Relaxed point defects in LaAlO3 (Pm-3m)

Each is one defect in a periodic cell, named by the atoms that it adds and removes. Nearby atoms may have rearranged, and its site needn't be the most stable one. Unless it was free, the lattice is the bulk crystal's, which may come from another functional.

One interstitial Li atom (Al16La16LiO48, charge +1), loosely relaxed in r2SCAN:
81
Lattice="7.5744 7.5744 0 7.5744 0 -7.5744 0 7.5744 -7.5744" pbc="T T T"
Al 9.462 9.474 -13.266
O 11.334 13.118 -13.342
O 7.535 5.858 -13.156
Al 13.211 13.254 -13.227
O 11.376 9.62 -13.146
La 7.576 3.8 -11.361
La 7.572 7.595 -11.372
La 11.338 7.591 -11.377
O 5.79 9.502 -11.366
O 9.335 9.46 -11.376
La 11.338 11.382 -11.357
O 13.123 13.259 -11.352
O 9.57 13.305 -11.341
O 7.572 5.55 -9.588
O 3.799 9.33 -9.562
O 11.331 9.369 -9.603
Al 5.695 5.683 -9.483
Al 9.45 5.688 -9.479
O 5.845 7.598 -9.465
Al 5.698 9.51 -9.492
Al 9.452 9.503 -9.481
Al 13.207 9.516 -9.487
O 9.593 11.399 -9.482
Al 9.445 13.291 -9.452
O 11.325 5.819 -9.379
O 9.322 7.596 -9.442
O 7.574 9.645 -9.372
O 13.095 11.39 -9.418
O 7.533 2.036 -9.33
O 3.794 5.858 -9.329
La 3.755 3.819 -7.569
La 7.576 3.797 -7.573
La 11.341 3.794 -7.57
O 5.834 5.75 -7.566
O 9.345 5.683 -7.57
Li 1.878 7.59 -7.567
La 4.171 7.593 -7.574
La 7.651 7.605 -7.562
La 11.259 7.582 -7.584
La 14.731 7.6 -7.573
O 13.07 9.441 -7.577
O 2.019 9.471 -7.571
O 5.626 9.483 -7.565
O 9.566 9.506 -7.573
La 7.569 11.4 -7.573
O 9.318 13.294 -7.571
O 7.538 1.756 -5.817
O 3.801 5.578 -5.81
O 7.582 9.368 -5.769
Al 5.637 1.932 -5.66
O 5.813 3.799 -5.725
O 9.315 3.792 -5.663
Al 1.88 5.716 -5.692
Al 5.7 5.673 -5.655
Al 9.455 5.687 -5.662
O 2.047 7.593 -5.726
O 9.588 7.593 -5.702
O 13.063 7.591 -5.675
Al 9.457 9.502 -5.665
O 5.817 11.389 -5.694
O 9.322 11.399 -5.662
O 3.761 2.063 -5.551
O 5.597 7.601 -5.633
Al 5.703 9.52 -5.646
O 7.577 5.821 -5.545
La 3.763 0.019 -3.77
La 3.759 3.807 -3.778
La 7.57 3.806 -3.785
O 1.985 5.726 -3.8
O 5.545 5.659 -3.792
La 7.568 7.599 -3.769
O 5.791 9.529 -3.776
O 9.344 9.459 -3.768
O 7.531 5.571 -1.995
Al 1.88 1.898 -1.876
O 2.01 3.789 -1.902
O 5.516 3.8 -1.873
Al 5.63 5.668 -1.922
O 5.735 7.588 -1.939
O 9.284 7.596 -1.84
O 5.705 5.707 -0.004

Be in place of one Al atom (Al15BeLa16O48, charge -1), relaxed in r2SCAN:
80
Lattice="7.5744 7.5744 0 7.5744 0 -7.5744 0 7.5744 -7.5744" pbc="T T T"
La 7.617 7.614 -15.106
La 11.324 11.32 -15.112
Be 9.461 9.491 -13.251
O 9.473 11.356 -13.262
Al 13.255 13.253 -13.256
O 13.253 11.359 -13.249
La 7.562 3.795 -11.351
La 7.614 7.614 -11.403
La 11.319 7.616 -11.405
O 5.682 9.462 -11.363
O 9.463 9.475 -11.362
La 7.61 11.32 -11.398
La 11.325 11.319 -11.399
O 9.47 13.245 -11.363
O 13.25 13.259 -11.366
La 3.8 7.562 -11.35
O 9.464 3.784 -9.464
Al 5.68 5.68 -9.469
O 7.576 5.682 -9.474
Al 9.467 5.678 -9.469
O 5.678 7.575 -9.464
O 9.471 7.571 -9.476
O 13.254 7.575 -9.46
Al 5.68 9.465 -9.469
O 7.574 9.463 -9.462
Al 9.467 9.465 -9.465
O 11.361 9.469 -9.473
Al 13.254 9.465 -9.469
O 5.684 11.357 -9.474
O 9.465 11.358 -9.459
O 13.258 11.357 -9.477
O 11.358 13.249 -9.468
Al 9.468 13.252 -9.468
La 3.798 3.796 -7.586
O 1.892 5.682 -7.576
O 5.686 5.671 -7.573
O 9.463 5.687 -7.575
La 7.562 7.561 -7.586
La 11.373 7.562 -7.588
O 1.897 9.461 -7.58
O 5.68 9.472 -7.576
O 9.473 9.457 -7.576
O 13.247 9.474 -7.576
La 7.563 11.37 -7.586
O 5.685 13.246 -7.572
La 7.612 3.745 -7.537
La 3.742 7.617 -7.531
Al 5.675 1.892 -5.682
O 7.569 1.899 -5.685
O 5.67 3.785 -5.675
Al 1.893 5.672 -5.681
O 3.787 5.68 -5.684
Al 5.68 5.679 -5.681
O 7.574 5.672 -5.678
Al 9.467 5.681 -5.681
O 11.36 5.684 -5.684
O 1.889 7.563 -5.672
O 5.69 7.571 -5.687
O 9.462 7.57 -5.672
O 13.259 7.572 -5.687
O 3.792 9.464 -5.677
Al 5.684 9.466 -5.682
O 7.573 9.471 -5.687
Al 9.467 9.464 -5.682
O 11.36 9.459 -5.676
O 9.474 11.358 -5.691
O 7.574 13.243 -5.677
O 1.888 1.9 -3.789
La 3.798 3.794 -3.779
O 1.899 5.666 -3.787
O 5.676 5.684 -3.79
La 7.562 7.563 -3.777
O 5.689 9.458 -3.788
Al 1.893 1.891 -1.899
O 3.786 1.895 -1.902
O 3.784 5.674 -1.89
Al 5.68 5.68 -1.893
O 7.577 5.681 -1.895
O 9.471 7.571 -1.905
O 7.574 9.463 -1.891

Be in place of one Al atom (Al15BeLa16O48, charge +1), loosely relaxed in r2SCAN:
80
Lattice="7.5744 7.5744 0 7.5744 0 -7.5744 0 7.5744 -7.5744" pbc="T T T"
O 9.036 7.999 -13.254
O 7.959 9.066 -13.252
O 11.355 13.225 -13.257
Al 13.25 13.245 -13.257
Be 9.721 9.709 -13.241
O 13.226 11.351 -13.249
O 9.453 5.794 -11.429
O 5.793 9.442 -11.425
La 15.112 11.326 -11.358
La 11.358 11.352 -11.352
La 11.334 15.11 -11.355
O 5.685 5.688 -11.349
La 7.538 7.539 -11.28
La 11.366 7.635 -11.331
O 13.227 9.471 -11.346
O 9.582 9.588 -11.269
La 7.642 11.354 -11.336
O 9.483 13.214 -11.345
O 5.685 3.78 -9.452
O 7.577 5.672 -9.452
Al 9.472 5.69 -9.5
O 9.477 7.574 -9.472
Al 5.693 9.469 -9.499
O 7.577 9.47 -9.464
O 3.785 5.675 -9.443
Al 5.675 5.671 -9.446
O 5.673 7.573 -9.444
Al 9.479 9.475 -9.422
Al 13.268 9.468 -9.441
Al 9.472 13.264 -9.439
O 11.392 9.475 -9.333
O 9.472 11.389 -9.32
La 3.801 3.793 -7.593
La 7.645 3.777 -7.602
O 5.666 5.652 -7.555
O 9.48 5.653 -7.593
La 11.333 7.531 -7.584
La 3.786 7.638 -7.608
La 7.57 7.566 -7.558
O 9.428 9.414 -7.55
O 5.652 9.485 -7.592
La 7.536 11.328 -7.581
O 5.797 1.885 -7.514
O 1.879 5.807 -7.511
Al 5.538 1.845 -5.683
O 5.791 3.719 -5.675
O 9.437 3.765 -5.687
Al 1.853 5.53 -5.684
Al 5.694 5.689 -5.682
O 7.587 5.69 -5.681
Al 9.47 5.654 -5.681
O 3.724 5.794 -5.681
O 9.476 7.544 -5.674
O 5.705 7.581 -5.69
O 13.222 7.565 -5.689
O 3.772 9.418 -5.681
Al 9.449 9.443 -5.684
Al 5.663 9.464 -5.681
O 7.551 9.474 -5.682
O 11.328 9.474 -5.684
O 9.485 11.323 -5.692
O 7.572 13.219 -5.682
La 3.8 3.793 -3.772
O 5.663 5.668 -3.809
La 7.571 7.566 -3.802
O 9.43 9.431 -3.817
O 3.817 1.899 -2.033
O 1.898 3.815 -2.032
Al 1.904 1.9 -1.945
O 5.684 3.781 -1.927
O 3.784 5.676 -1.922
Al 5.674 5.67 -1.917
O 7.576 5.671 -1.912
O 5.671 7.572 -1.907
O 9.478 7.573 -1.909
O 7.577 9.47 -1.902
O 2.006 1.999 -0.101
La 7.544 7.542 -0.077
La 3.777 3.774 -0.009
O 5.687 5.673 -0.016

Be in place of one Al atom (Al15BeLa16O48, atomic moments summing to 0.9 μB), loosely relaxed in r2SCAN:
80
Lattice="7.5744 7.5744 0 7.5744 0 -7.5744 0 7.5744 -7.5744" pbc="T T T"
La 7.631 7.621 -15.113
La 11.326 11.331 -15.114
Al 13.26 13.254 -13.256
Be 9.522 9.486 -13.244
O 9.407 7.559 -13.123
O 13.185 11.361 -13.079
La 7.576 3.8 -11.358
O 5.749 5.86 -11.37
La 3.805 7.572 -11.352
La 7.617 7.606 -11.41
La 11.336 7.605 -11.403
O 5.634 9.305 -11.364
O 9.512 9.599 -11.364
La 7.615 11.325 -11.403
La 11.321 11.32 -11.386
O 9.408 13.111 -11.358
O 9.555 7.569 -9.625
O 13.338 11.36 -9.644
Al 5.684 5.684 -9.475
Al 9.47 5.68 -9.468
O 7.576 9.374 -9.518
Al 5.683 9.468 -9.469
Al 9.469 9.464 -9.467
Al 13.257 9.467 -9.468
O 11.364 13.164 -9.54
Al 9.47 13.255 -9.469
O 7.578 5.771 -9.416
O 11.363 9.551 -9.416
O 9.385 3.791 -9.315
O 5.586 7.578 -9.296
O 13.177 7.575 -9.296
O 9.386 11.357 -9.32
O 5.729 2.065 -7.579
La 3.795 3.798 -7.587
O 5.635 5.511 -7.579
O 1.966 5.824 -7.581
O 9.523 5.839 -7.572
La 7.567 7.566 -7.588
La 11.371 7.567 -7.585
O 1.861 9.335 -7.582
O 9.416 9.304 -7.58
O 5.734 9.633 -7.574
La 7.565 11.373 -7.584
O 5.612 13.074 -7.567
La 7.612 3.753 -7.533
La 3.759 7.614 -7.538
O 13.328 7.576 -5.857
O 9.54 3.792 -5.815
O 5.754 7.574 -5.846
O 9.546 11.36 -5.844
Al 5.674 1.901 -5.683
O 7.573 5.611 -5.739
Al 1.906 5.669 -5.686
Al 5.685 5.681 -5.682
Al 9.462 5.691 -5.676
O 3.784 9.404 -5.724
O 11.365 9.389 -5.739
Al 5.686 9.465 -5.68
Al 9.47 9.468 -5.684
O 7.581 13.179 -5.747
O 7.569 1.957 -5.64
O 3.797 5.744 -5.626
O 11.362 5.76 -5.619
O 7.573 9.543 -5.627
O 5.608 3.789 -5.517
O 9.394 7.575 -5.523
O 1.944 2.052 -3.788
La 3.797 3.788 -3.774
O 1.849 5.523 -3.789
O 5.731 5.848 -3.785
La 7.57 7.557 -3.775
O 5.638 9.297 -3.785
O 5.784 3.785 -2.068
O 9.556 7.577 -2.045
Al 1.901 1.898 -1.902
O 3.793 1.988 -1.85
O 3.789 5.593 -1.948
Al 5.688 5.679 -1.888
O 7.578 9.385 -1.947
O 7.58 5.773 -1.821

Cr in place of one Al atom (Al15CrLa16O48, charge +3), relaxed in r2SCAN:
80
Lattice="7.5744 7.5744 0 7.5744 0 -7.5744 0 7.5744 -7.5744" pbc="T T T"
O 9.471 9.457 -15.082
O 7.582 5.691 -13.255
O 5.7 7.582 -13.261
O 7.64 9.467 -13.258
Cr 9.463 9.463 -13.258
O 11.294 9.463 -13.253
O 9.475 11.289 -13.263
O 13.232 11.349 -13.25
O 11.352 13.239 -13.257
Al 13.255 13.252 -13.255
O 9.462 7.637 -13.248
O 5.681 5.682 -11.36
O 5.699 9.458 -11.372
O 9.466 9.473 -11.432
O 9.469 13.228 -11.372
La 7.526 7.518 -11.315
La 11.412 11.41 -11.312
O 3.788 5.676 -9.463
Al 5.679 5.679 -9.467
O 7.572 5.681 -9.467
Al 9.469 5.681 -9.468
O 1.896 7.582 -9.46
O 5.68 7.573 -9.462
O 9.47 7.583 -9.493
O 3.777 9.467 -9.453
Al 5.681 9.467 -9.469
O 7.585 9.464 -9.484
O 11.352 9.469 -9.489
Al 13.253 9.465 -9.468
O 9.464 11.349 -9.478
O 13.258 11.36 -9.47
Al 9.468 13.253 -9.469
O 7.582 1.888 -9.449
O 9.462 3.775 -9.444
Al 9.469 9.465 -9.423
O 5.693 1.893 -7.565
La 7.521 3.849 -7.632
O 1.892 5.7 -7.566
O 5.68 5.676 -7.576
O 9.469 5.67 -7.565
La 3.839 7.523 -7.629
La 7.582 7.59 -7.569
La 11.353 7.587 -7.556
O 5.664 9.471 -7.566
O 9.469 9.46 -7.567
La 7.588 11.353 -7.562
La 11.351 11.353 -7.565
O 5.681 13.25 -7.577
Al 5.635 1.891 -5.681
O 5.692 3.775 -5.678
Al 1.89 5.633 -5.682
O 3.777 5.699 -5.683
Al 5.681 5.679 -5.682
O 7.585 5.658 -5.682
Al 9.469 5.725 -5.681
O 5.668 7.583 -5.686
O 9.464 7.58 -5.673
Al 5.725 9.468 -5.681
O 7.58 9.468 -5.683
Al 9.467 9.467 -5.68
O 11.354 9.463 -5.678
O 9.473 11.351 -5.689
La 3.773 3.776 -3.799
O 1.89 5.686 -3.797
O 5.681 5.683 -3.789
La 7.589 7.582 -3.8
La 11.354 7.583 -3.792
O 5.665 9.461 -3.796
O 9.464 9.472 -3.793
La 7.576 11.347 -3.795
La 7.522 3.837 -3.735
La 3.845 7.511 -3.734
Al 1.892 1.892 -1.938
O 5.682 3.786 -1.901
O 3.788 5.676 -1.897
Al 5.679 5.677 -1.898
O 7.572 5.681 -1.898
O 5.679 7.57 -1.893
La 3.839 3.839 -0.052
La 7.517 7.517 -0.058

Cr in place of one Al atom (Al15CrLa16O48, charge +1, atomic moments summing to 1.8 μB), loosely relaxed in r2SCAN:
80
Lattice="7.5744 7.5744 0 7.5744 0 -7.5744 0 7.5744 -7.5744" pbc="T T T"
O 5.699 7.573 -13.264
O 7.591 9.462 -13.265
Cr 9.468 9.465 -13.256
Al 13.254 13.252 -13.255
O 11.344 9.47 -13.248
O 13.237 11.358 -13.249
O 5.677 5.686 -11.359
La 7.551 7.54 -11.351
O 5.695 9.458 -11.368
O 9.463 9.481 -11.379
O 9.473 13.257 -11.36
La 11.385 11.388 -11.341
Al 5.681 5.68 -9.465
O 7.574 5.687 -9.474
Al 9.468 5.679 -9.468
O 1.898 7.575 -9.465
O 5.675 7.573 -9.463
O 9.47 7.577 -9.496
O 13.248 7.572 -9.46
Al 5.68 9.467 -9.469
O 7.58 9.457 -9.476
O 11.356 9.474 -9.485
Al 13.255 9.466 -9.469
O 9.463 11.357 -9.474
O 13.26 11.361 -9.476
O 11.363 13.246 -9.465
Al 9.468 13.253 -9.468
O 9.465 3.781 -9.443
Al 9.468 9.467 -9.447
O 5.679 1.897 -7.571
La 7.559 3.811 -7.594
O 5.681 5.672 -7.574
O 9.466 5.7 -7.576
La 3.798 7.545 -7.593
La 7.572 7.575 -7.576
La 11.358 7.578 -7.574
O 1.898 9.45 -7.558
O 5.668 9.474 -7.571
O 9.471 9.455 -7.574
La 7.576 11.353 -7.576
La 11.362 11.354 -7.574
O 5.683 13.246 -7.578
O 9.462 13.25 -7.576
Al 5.663 1.889 -5.682
O 5.689 3.781 -5.674
O 9.489 3.813 -5.688
Al 1.891 5.651 -5.682
O 3.786 5.679 -5.684
Al 5.681 5.68 -5.681
O 7.575 5.676 -5.679
Al 9.47 5.705 -5.68
O 11.363 5.701 -5.683
O 1.87 7.543 -5.675
O 5.671 7.577 -5.692
O 9.459 7.581 -5.671
Al 5.698 9.469 -5.681
O 7.575 9.474 -5.689
Al 9.468 9.466 -5.682
O 11.361 9.458 -5.675
O 9.476 11.351 -5.69
O 7.571 13.23 -5.679
La 3.787 0.006 -3.787
La 3.79 3.778 -3.787
La 7.563 3.814 -3.77
O 1.895 5.656 -3.786
O 5.677 5.685 -3.789
La 3.803 7.551 -3.769
La 7.57 7.576 -3.79
O 5.68 9.461 -3.792
O 9.462 9.475 -3.789
La 7.575 11.352 -3.785
O 0.005 1.882 -1.879
Al 1.892 1.891 -1.915
O 3.78 1.9 -1.886
O 5.687 3.786 -1.9
O 3.787 5.672 -1.891
Al 5.68 5.679 -1.897
O 7.573 5.685 -1.897
La 3.807 3.817 -0.012
La 7.55 7.54 -0.019

Cr in place of one Al atom (Al15CrLa16O48, charge -1, atomic moments summing to 1.8 μB), loosely relaxed in r2SCAN:
80
Lattice="7.5744 7.5744 0 7.5744 0 -7.5744 0 7.5744 -7.5744" pbc="T T T"
La 7.629 7.627 -15.083
O 5.825 7.569 -13.351
Cr 9.459 9.466 -13.256
Al 13.246 13.253 -13.256
O 13.092 11.363 -13.161
O 9.28 7.493 -13.094
O 5.65 5.781 -11.365
La 11.343 7.576 -11.376
O 5.715 9.36 -11.356
La 11.288 11.311 -11.431
La 15.119 11.362 -11.353
O 9.471 13.126 -11.361
La 11.366 15.125 -11.364
La 7.567 7.585 -11.348
O 9.358 9.599 -11.289
O 5.825 3.781 -9.565
O 9.604 7.566 -9.598
O 5.825 11.364 -9.569
O 9.614 15.14 -9.617
Al 5.666 5.668 -9.476
Al 9.459 5.679 -9.468
O 7.563 5.827 -9.503
Al 5.672 9.466 -9.469
Al 13.247 9.466 -9.469
O 11.35 9.613 -9.522
O 11.353 13.096 -9.454
Al 9.459 13.252 -9.468
O 5.518 7.568 -9.367
O 13.091 7.576 -9.373
O 7.556 9.31 -9.391
Al 9.453 9.466 -9.448
O 9.315 3.791 -9.34
O 9.305 11.365 -9.321
O 5.597 2.001 -7.579
La 7.575 3.778 -7.562
O 5.703 5.569 -7.578
O 1.871 5.807 -7.575
O 9.422 5.841 -7.582
La 3.786 7.583 -7.562
La 7.565 7.57 -7.579
La 11.373 7.565 -7.584
O 1.987 9.333 -7.649
O 9.516 9.331 -7.573
O 5.625 9.573 -7.583
La 7.551 11.379 -7.578
La 11.358 11.371 -7.606
O 5.693 13.15 -7.572
O 2.058 3.782 -5.81
O 9.635 3.864 -5.844
O 5.87 7.563 -5.785
Al 5.644 1.895 -5.681
O 7.481 2.092 -5.723
O 7.558 5.504 -5.652
Al 1.889 5.656 -5.676
Al 5.671 5.679 -5.681
Al 9.455 5.702 -5.686
O 3.784 5.851 -5.708
O 11.354 5.864 -5.709
Al 5.699 9.462 -5.683
Al 9.458 9.466 -5.682
O 7.57 9.638 -5.735
O 7.564 13.067 -5.654
O 5.474 3.794 -5.576
O 9.283 7.576 -5.55
O 3.862 9.266 -5.641
O 11.347 9.294 -5.628
O 1.829 2.025 -3.791
La 3.78 3.79 -3.781
La 7.558 3.771 -3.796
O 1.918 5.517 -3.779
O 5.643 5.789 -3.784
La 7.557 7.562 -3.756
O 5.742 9.358 -3.785
O 3.787 2.044 -1.972
Al 1.89 1.89 -1.916
O 3.781 5.53 -1.858
Al 5.678 5.69 -1.886
O 7.566 5.836 -1.91
O 7.568 9.317 -1.842
La 3.772 3.775 -0.015

Cr in place of one Al atom (Al15CrLa16O48, atomic moments summing to 2.7 μB), loosely relaxed in r2SCAN:
80
Lattice="7.5744 7.5744 0 7.5744 0 -7.5744 0 7.5744 -7.5744" pbc="T T T"
O 5.818 7.571 -13.389
Cr 9.468 9.467 -13.256
Al 13.254 13.254 -13.257
O 9.309 7.528 -13.086
O 13.117 11.362 -13.123
O 5.64 5.813 -11.362
O 5.73 9.33 -11.359
La 11.356 11.356 -11.364
O 9.508 13.099 -11.362
La 7.566 7.569 -11.349
O 9.409 9.641 -11.317
O 9.589 7.572 -9.621
O 13.375 11.359 -9.6
Al 5.68 5.676 -9.47
Al 9.468 5.679 -9.469
O 7.572 5.801 -9.512
Al 5.681 9.466 -9.468
Al 9.467 9.469 -9.452
Al 13.256 9.465 -9.467
O 11.362 9.588 -9.516
Al 9.467 13.254 -9.47
O 7.572 9.338 -9.409
O 11.363 13.131 -9.429
O 9.346 3.788 -9.315
O 5.558 7.57 -9.336
O 13.134 7.57 -9.337
O 9.349 11.366 -9.304
O 5.616 2.028 -7.577
La 7.573 3.787 -7.576
O 5.721 5.544 -7.577
O 1.852 5.836 -7.576
O 9.423 5.845 -7.579
La 0.005 7.576 -7.574
La 3.789 7.567 -7.578
La 7.582 7.569 -7.58
La 11.365 7.565 -7.573
O 1.953 9.287 -7.62
O 9.52 9.313 -7.573
O 5.63 9.598 -7.576
La 7.568 11.363 -7.575
La 11.362 11.364 -7.585
O 5.72 13.121 -7.577
O 9.626 3.828 -5.852
O 5.831 7.568 -5.818
O 9.608 11.358 -5.83
Al 5.664 1.894 -5.681
O 7.528 2.052 -5.741
Al 1.892 5.663 -5.681
Al 5.681 5.679 -5.681
Al 9.469 5.693 -5.684
O 3.787 5.824 -5.723
O 11.364 5.832 -5.72
Al 5.698 9.465 -5.679
Al 9.468 9.465 -5.681
O 7.576 9.603 -5.736
O 7.574 5.534 -5.639
O 3.834 9.302 -5.624
O 11.361 9.326 -5.631
O 7.571 13.102 -5.643
O 5.527 3.791 -5.547
O 9.327 7.573 -5.532
O 1.841 2.042 -3.789
La 3.781 3.782 -3.777
La 7.573 3.788 -3.784
O 1.938 5.517 -3.785
O 5.637 5.817 -3.788
La 3.788 7.574 -3.786
La 7.569 7.569 -3.779
La 11.363 7.571 -3.791
O 5.742 9.33 -3.783
La 7.574 11.362 -3.788
O 9.586 7.568 -2.06
O 3.79 2.013 -1.951
O 5.802 3.785 -2.026
Al 1.894 1.891 -1.909
O 3.789 5.559 -1.852
Al 5.681 5.678 -1.895
O 7.572 5.805 -1.936
O 7.574 9.341 -1.845
La 3.792 3.791 -0.013

One interstitial F atom (Al16FLa16O48, charge -1), loosely relaxed in r2SCAN:
81
Lattice="7.5744 7.5744 0 7.5744 0 -7.5744 0 7.5744 -7.5744" pbc="T T T"
Al 9.426 9.453 -13.297
O 9.314 7.583 -13.213
Al 13.248 13.226 -13.25
O 13.153 11.344 -13.136
O 7.512 9.556 -12.638
O 5.691 5.793 -11.37
La 7.558 7.588 -11.366
La 11.352 7.606 -11.352
La 11.369 11.302 -11.371
O 9.484 13.116 -11.373
O 5.517 9.272 -11.345
O 9.604 9.557 -11.327
La 7.604 11.376 -11.333
O 5.827 3.785 -9.588
O 2.03 7.544 -9.573
O 9.596 7.564 -9.555
O 5.815 11.347 -9.585
Al 5.661 5.684 -9.492
Al 9.475 5.682 -9.478
O 7.568 9.338 -9.493
Al 5.651 9.454 -9.499
Al 9.488 9.454 -9.474
O 11.371 13.096 -9.487
Al 9.501 13.226 -9.48
O 9.315 3.783 -9.372
O 7.562 5.806 -9.431
Al 13.294 9.454 -9.43
O 11.388 9.58 -9.424
O 13.13 7.548 -9.336
O 5.56 7.558 -9.342
O 9.356 11.34 -9.35
La 7.513 3.996 -7.625
O 5.642 5.563 -7.566
O 1.9 5.733 -7.584
O 9.463 5.788 -7.578
La 7.578 7.598 -7.575
La 11.364 7.579 -7.56
O 9.441 9.349 -7.577
O 2.502 9.369 -7.633
O 5.67 9.562 -7.583
La 3.787 11.324 -7.591
La 7.573 11.308 -7.576
La 11.371 11.328 -7.563
O 5.699 13.111 -7.589
La 7.521 14.911 -7.64
O 5.612 2.034 -7.547
La 3.819 7.542 -7.548
F 7.998 1.877 -7.144
O 2.014 3.773 -5.781
O 9.524 3.751 -5.819
O 5.811 7.567 -5.79
O 13.367 7.551 -5.824
O 7.568 5.588 -5.694
Al 1.889 5.675 -5.681
Al 5.669 5.681 -5.651
Al 9.471 5.661 -5.686
O 11.361 5.761 -5.694
O 11.35 9.337 -5.705
Al 5.677 9.454 -5.662
Al 9.474 9.453 -5.677
O 7.573 9.571 -5.695
O 7.573 13.101 -5.708
Al 5.702 1.884 -5.635
O 3.774 5.81 -5.649
O 9.358 7.56 -5.579
O 3.826 9.337 -5.555
O 5.559 3.788 -5.548
O 1.882 1.982 -3.799
La 3.785 3.753 -3.796
O 1.862 5.584 -3.791
O 5.681 5.804 -3.782
La 7.589 7.579 -3.787
La 11.35 7.576 -3.785
O 5.715 9.336 -3.76
La 7.589 11.33 -3.79
O 3.805 2.066 -2.044
O 7.605 9.289 -1.968
Al 1.941 1.876 -1.872
O 3.78 5.531 -1.907
Al 5.656 5.647 -1.917
O 7.583 5.768 -1.923

One interstitial F atom (Al16FLa16O48, charge +1), relaxed in r2SCAN:
81
Lattice="7.5744 7.5744 0 7.5744 0 -7.5744 0 7.5744 -7.5744" pbc="T T T"
F 7.447 9.128 -13.389
Al 9.555 9.252 -13.262
Al 13.225 13.265 -13.255
O 7.545 5.675 -13.151
O 5.616 7.57 -13.114
O 11.348 9.418 -13.108
O 9.912 11.661 -13.148
O 9.56 5.793 -11.358
O 9.322 9.206 -11.394
O 13.359 9.574 -11.356
O 13.14 13.126 -11.351
La 7.535 7.493 -11.321
La 11.439 11.342 -11.284
O 9.472 11.345 -9.681
O 7.551 5.636 -9.585
O 5.677 7.557 -9.575
O 11.342 9.427 -9.595
Al 5.66 5.67 -9.465
Al 9.451 5.676 -9.455
Al 5.657 9.448 -9.469
Al 9.441 9.446 -9.498
Al 13.242 9.435 -9.462
Al 9.467 13.238 -9.488
O 5.633 3.764 -9.354
O 3.779 5.666 -9.351
O 11.341 5.682 -9.358
O 7.548 9.477 -9.359
O 5.655 11.348 -9.356
O 7.557 1.881 -9.344
O 1.874 7.552 -9.296
O 9.419 7.562 -9.319
La 7.525 3.818 -7.683
La 7.557 15.034 -7.661
O 9.318 5.58 -7.576
O 5.795 5.769 -7.576
La 3.803 7.53 -7.596
La 7.55 7.581 -7.573
La 11.341 7.572 -7.594
O 5.541 9.34 -7.574
O 13.133 9.324 -7.569
O 2.014 9.542 -7.552
O 9.55 9.638 -7.594
La 7.545 11.327 -7.551
La 11.335 11.346 -7.569
O 9.338 13.045 -7.592
O 1.894 7.479 -5.869
O 9.449 7.643 -5.85
O 5.782 3.725 -5.812
O 3.79 5.589 -5.799
O 11.367 5.806 -5.808
O 7.534 9.464 -5.794
O 5.626 11.357 -5.792
Al 5.561 1.861 -5.68
Al 1.875 5.632 -5.688
Al 5.697 5.644 -5.68
Al 9.467 5.847 -5.686
Al 5.646 9.447 -5.678
Al 9.431 9.483 -5.686
O 3.738 1.944 -5.569
O 8.715 3.293 -5.623
O 5.645 7.546 -5.557
O 1.833 3.771 -5.525
O 7.591 5.725 -5.545
O 5.789 1.987 -3.804
La 3.735 3.774 -3.773
O 5.549 5.524 -3.784
O 9.559 5.909 -3.78
La 3.792 7.525 -3.769
La 7.555 7.579 -3.798
La 11.347 7.573 -3.78
O 9.332 9.325 -3.776
La 7.565 11.335 -3.801
La 7.466 3.813 -3.665
O 3.775 1.873 -2.013
O 1.887 3.771 -2.001
O 7.555 5.671 -1.994
O 5.676 7.551 -2.019
Al 1.882 1.866 -1.871
Al 5.646 5.667 -1.891
La 3.797 3.789 -0.026
O 5.77 5.774 -0.01

One interstitial F atom (Al16FLa16O48, atomic moments summing to 0.9 μB), loosely relaxed in r2SCAN:
81
Lattice="7.5744 7.5744 0 7.5744 0 -7.5744 0 7.5744 -7.5744" pbc="T T T"
F 7.184 8.57 -13.322
Al 9.603 9.477 -13.253
Al 13.215 13.272 -13.25
O 7.535 5.797 -13.116
O 11.43 9.447 -13.099
O 9.793 11.442 -13.125
O 9.59 5.815 -11.362
O 9.383 9.325 -11.361
O 5.835 9.548 -11.392
La 7.595 7.53 -11.251
La 7.562 11.393 -11.289
La 11.412 11.355 -11.323
O 13.124 13.137 -11.346
O 9.586 13.382 -11.349
O 7.566 5.653 -9.605
O 5.701 7.573 -9.557
O 11.37 9.426 -9.587
O 9.498 11.361 -9.585
Al 5.661 5.684 -9.465
Al 9.479 5.682 -9.468
Al 5.679 9.469 -9.488
Al 9.478 9.466 -9.473
Al 9.488 13.245 -9.472
O 5.641 3.779 -9.351
O 11.362 5.703 -9.354
O 9.422 7.57 -9.355
Al 13.259 9.453 -9.449
O 5.678 11.363 -9.379
O 7.58 1.905 -9.315
O 3.787 5.696 -9.321
O 1.896 7.577 -9.348
O 7.576 9.484 -9.339
La 7.542 3.862 -7.686
La 3.773 3.784 -7.552
O 9.336 5.599 -7.585
O 5.815 5.788 -7.575
La 3.804 7.58 -7.564
La 7.572 7.587 -7.562
La 11.352 7.551 -7.567
O 13.125 9.339 -7.55
O 5.551 9.373 -7.584
O 2.106 9.577 -7.583
O 9.587 9.582 -7.576
La 7.572 11.344 -7.565
La 3.811 11.371 -7.583
O 9.328 13.137 -7.576
O 5.804 13.343 -7.586
O 11.351 5.593 -5.85
O 5.626 3.757 -5.805
O 3.778 5.659 -5.81
O 1.964 7.602 -5.826
O 9.494 7.582 -5.789
O 7.572 9.426 -5.827
O 5.743 11.36 -5.78
Al 5.529 1.839 -5.669
O 8.055 2.847 -5.731
Al 5.688 5.649 -5.684
Al 1.87 5.719 -5.682
Al 9.49 5.701 -5.682
Al 5.7 9.462 -5.681
Al 9.442 9.484 -5.678
O 1.793 3.82 -5.562
O 7.597 5.668 -5.555
O 12.8 7.519 -5.566
O 5.696 7.554 -5.575
O 3.707 2.014 -5.531
La 3.775 3.803 -3.799
O 5.56 5.569 -3.793
La 3.802 7.574 -3.792
La 7.571 7.572 -3.812
La 11.315 7.573 -3.759
O 9.295 9.362 -3.784
O 5.843 9.568 -3.777
La 7.57 11.367 -3.812
O 3.796 1.894 -2.072
O 1.907 3.798 -2.017
O 7.582 5.695 -2.002
O 5.71 7.565 -2.018
Al 1.903 1.908 -1.89
Al 5.671 5.676 -1.903
La 7.607 7.466 -0.155
